Relaxed structures from a DFT study of the reaction C2H2* → 2 CH* on Rh(111) precovered with 6.0 CO per nm²

They can include metastable forms and reference structures, such as a clean host or a free molecule. Learned potentials proposed many of the starting structures, and made any amorphous part.

A slab (C6O6Rh64), relaxed in rev-vdW-DF2 with the first 32 atoms held:
76
Lattice="10.7803 0 0 -5.3901 9.336 0 0 0 22.5" pbc="T T F"
Rh 0 1.556 6
Rh 2.695 1.556 6
Rh 5.39 1.556 6
Rh 8.085 1.556 6
Rh -1.347 3.89 6
Rh 1.347 3.89 6
Rh 4.043 3.89 6
Rh 6.738 3.89 6
Rh -2.695 6.224 6
Rh 0 6.224 6
Rh 2.695 6.224 6
Rh 5.39 6.224 6
Rh -4.043 8.558 6
Rh -1.348 8.558 6
Rh 1.348 8.558 6
Rh 4.043 8.558 6
Rh 1.347 0.778 8.2
Rh 4.043 0.778 8.2
Rh 6.738 0.778 8.2
Rh 9.433 0.778 8.2
Rh 0 3.112 8.2
Rh 2.695 3.112 8.2
Rh 5.39 3.112 8.2
Rh 8.085 3.112 8.2
Rh -1.347 5.446 8.2
Rh 1.347 5.446 8.2
Rh 4.043 5.446 8.2
Rh 6.738 5.446 8.2
Rh -2.695 7.78 8.2
Rh 0 7.78 8.2
Rh 2.695 7.78 8.2
Rh 5.39 7.78 8.2
Rh 6.729 7.006 10.342
Rh 8.084 0 10.37
Rh 10.772 0.002 10.368
Rh 1.341 2.344 10.37
Rh 4.039 2.341 10.358
Rh 6.732 2.34 10.365
Rh 9.427 2.337 10.37
Rh -2.689 4.664 10.367
Rh -0.001 4.665 10.366
Rh 2.692 4.668 10.371
Rh 5.382 4.665 10.366
Rh -1.347 7.001 10.368
Rh 1.346 7.009 10.363
Rh 4.031 7.003 10.368
Rh -2.699 9.334 10.355
Rh 0.004 9.33 10.355
Rh -4.025 8.515 12.517
Rh -1.383 8.611 12.524
Rh 2.708 1.54 12.588
Rh 5.369 1.544 12.582
Rh -1.357 3.938 12.577
Rh 1.338 3.864 12.588
Rh 4.033 3.909 12.579
Rh 6.728 3.895 12.594
Rh -2.722 6.246 12.595
Rh 5.395 6.242 12.587
Rh 1.314 8.542 12.579
Rh 4.063 8.586 12.585
Rh -0.008 1.549 12.662
Rh 8.083 1.554 12.663
Rh -0.012 6.23 12.665
Rh 2.692 6.23 12.662
C 1.371 2.337 14.008
C 6.712 2.348 14.003
C -1.382 5.447 14.033
C 4.067 5.437 14.03
C 9.425 0.766 14.077
C 1.34 7.023 14.053
O 9.42 0.646 15.249
O 1.469 2.39 15.184
O 6.603 2.402 15.179
O -1.485 5.398 15.208
O 4.158 5.382 15.204
O 1.345 7.151 15.226
